Relaxed surfaces of FeCoB2 (Pmc21)

Miller indices refer to the conventional cell with roughly a = 3.0 Å, b = 4.0 Å, c = 5.3 Å. A slab's termination, or an adsorbate's site, needn't be the most stable one. Unless it was free, the lattice is the bulk crystal's, which may come from another functional.

A (102) slab (48 B, 24 Co and 24 Fe atoms), relaxed in r2SCAN with the first 32 atoms held:
96
Lattice="3.9536 0 0 -0.0243 15.9299 0 0 0 24.7461" pbc="T T F"
B 3.392 0.937 11.029
B 0.528 4.917 11.026
B 3.38 8.902 11.029
B 0.516 12.882 11.026
Fe 3.456 3.056 11.172
Fe 0.46 7.049 11.185
Fe 3.444 11.021 11.172
Fe 0.448 15.014 11.185
Co 1.446 1.442 11.596
Co 2.461 5.422 11.594
Co 1.434 9.407 11.596
Co 2.449 13.387 11.594
B 1.484 3.564 11.743
B 2.424 7.544 11.74
B 1.472 11.528 11.743
B 2.412 15.509 11.74
B 0.528 2.695 13.004
B 3.38 6.68 13.007
B 0.516 10.66 13.004
B 3.368 14.645 13.007
Fe 3.456 0.834 13.15
Fe 0.46 4.827 13.162
Fe 3.444 8.799 13.15
Fe 0.448 12.792 13.162
Co 2.461 3.2 13.571
Co 1.434 7.185 13.574
Co 2.449 11.165 13.571
Co 1.422 15.15 13.574
B 1.484 1.342 13.72
B 2.424 5.322 13.718
B 1.472 9.307 13.72
B 2.412 13.287 13.718
B 0.487 1.379 7.142
B 3.435 5.337 7.12
B 0.475 9.344 7.142
B 3.422 13.302 7.12
Fe 0.47 3.457 7.235
Fe 3.432 7.421 7.24
Fe 0.458 11.422 7.235
Fe 3.42 15.386 7.24
B 1.461 0.01 7.641
B 2.45 3.975 7.618
B 1.449 7.975 7.641
B 2.438 11.94 7.618
Co 2.469 1.844 7.686
Co 1.446 5.818 7.654
Co 2.457 9.809 7.686
Co 1.433 13.783 7.654
B 3.376 3.165 9.038
B 0.536 7.137 9.031
B 3.364 11.13 9.038
B 0.524 15.102 9.031
Fe 0.466 1.298 9.232
Fe 3.449 5.262 9.212
Fe 0.454 9.263 9.232
Fe 3.437 13.227 9.212
Co 1.446 3.668 9.62
Co 2.45 7.658 9.615
Co 1.433 11.633 9.62
Co 2.438 15.623 9.615
B 1.481 5.786 9.745
B 1.469 13.751 9.745
B 2.427 1.797 9.754
B 2.415 9.762 9.754
B 0.511 0.497 14.984
B 3.384 4.459 14.957
B 0.498 8.462 14.984
B 3.371 12.424 14.957
Fe 3.446 6.575 15.145
Fe 3.433 14.54 15.145
Fe 0.466 2.619 15.157
Fe 0.453 10.584 15.157
Co 2.456 1.024 15.519
Co 2.444 8.989 15.519
Co 1.427 4.982 15.607
Co 1.414 12.947 15.607
B 2.475 3.1 15.705
B 1.416 7.133 15.733
B 2.463 11.065 15.705
B 1.404 15.098 15.733
Fe 0.463 0.524 17.1
Fe 3.415 4.48 17.117
Fe 0.451 8.489 17.1
Fe 3.403 12.445 17.117
B 3.383 2.313 17.162
B 0.452 6.35 17.205
B 3.37 10.278 17.162
B 0.44 14.315 17.205
Co 1.419 2.956 17.396
Co 2.408 6.821 17.412
Co 1.407 10.921 17.396
Co 2.396 14.786 17.412
B 2.403 0.942 17.605
B 2.39 8.907 17.605
B 1.459 5.005 17.694
B 1.447 12.97 17.694

A (112) slab (48 B, 24 Co and 24 Fe atoms), relaxed in r2SCAN with the first 32 atoms held:
96
Lattice="4.9476 0 0 2.1866 14.2431 0 0 0 23.9402" pbc="T T F"
Co 5.209 3.965 10.605
Co 3.828 11.086 10.605
B 1.186 5.874 10.755
B 4.753 12.995 10.755
B 1.817 2.617 10.967
B 5.384 9.739 10.967
Fe 2.761 4.514 11.125
Co 2.861 7.112 11.059
Fe 6.329 11.635 11.125
Co 6.428 14.234 11.059
B 5.106 1.93 11.175
B 3.726 9.052 11.175
B 4.475 5.735 11.454
B 3.095 12.856 11.454
Fe 1.748 0.578 11.567
Fe 5.315 7.699 11.567
Co 3.421 2.375 12.373
Co 2.04 9.497 12.373
B 4.345 4.285 12.522
B 2.965 11.406 12.522
B 4.976 1.028 12.735
B 3.595 8.15 12.735
Co 1.072 5.523 12.827
Co 4.639 12.644 12.827
B 3.318 0.341 12.943
Fe 0.973 2.924 12.893
B 1.937 7.462 12.943
Fe 4.54 10.046 12.893
B 2.687 4.145 13.222
B 6.254 11.267 13.222
Fe 3.527 6.11 13.335
Fe 2.146 13.232 13.335
Co 0.298 0.031 7.242
B 1.125 1.979 7.24
Co 3.866 7.153 7.242
B 4.692 9.1 7.24
B 5.36 5.719 7.419
B 3.98 12.841 7.419
Fe 2.654 0.593 7.549
Fe 1.273 7.715 7.549
Co 2.79 3.193 7.608
B 3.794 5.029 7.559
Co 6.357 10.315 7.608
B 2.414 12.15 7.559
B 4.413 1.84 7.75
B 3.033 8.961 7.75
Fe 5.273 3.723 8.039
Fe 3.892 10.845 8.039
Co 2.059 5.578 8.583
Co 5.626 12.699 8.583
B 4.299 0.376 8.963
B 2.919 7.498 8.963
B 3.589 4.205 9.19
B 2.208 11.327 9.19
Co 1.048 1.545 9.304
Co 4.615 8.667 9.304
B 1.911 3.54 9.388
Fe 4.539 6.063 9.386
B 5.478 10.661 9.388
Fe 3.158 13.184 9.386
B 2.694 0.184 9.694
B 1.314 7.306 9.694
Fe 3.525 2.163 9.804
Fe 2.145 9.285 9.804
Co 1.641 0.793 14.147
Co 5.208 7.914 14.147
B 2.547 2.714 14.292
B 6.114 9.835 14.292
B 1.806 6.538 14.497
B 5.373 13.659 14.497
Fe 4.167 1.337 14.618
Co 4.194 3.945 14.568
Fe 2.786 8.458 14.618
Co 2.813 11.066 14.568
B 5.093 5.873 14.742
B 3.713 12.994 14.742
B 0.922 2.547 15.015
B 4.489 9.669 15.015
Fe 1.702 4.52 15.289
Fe 5.269 11.642 15.289
Co 3.412 6.37 15.905
Co 6.979 13.492 15.905
B 0.806 1.132 16.216
B 4.373 8.254 16.216
Co 2.575 2.367 16.303
B 4.85 5.011 16.295
Co 6.142 9.488 16.303
B 3.469 12.133 16.295
Fe 5.958 6.89 16.429
Fe 4.577 14.012 16.429
B 3.335 4.249 16.517
B 1.955 11.37 16.517
B 4.067 1.021 16.71
B 2.686 8.142 16.71
Fe 4.99 2.974 16.806
Fe 3.609 10.096 16.806
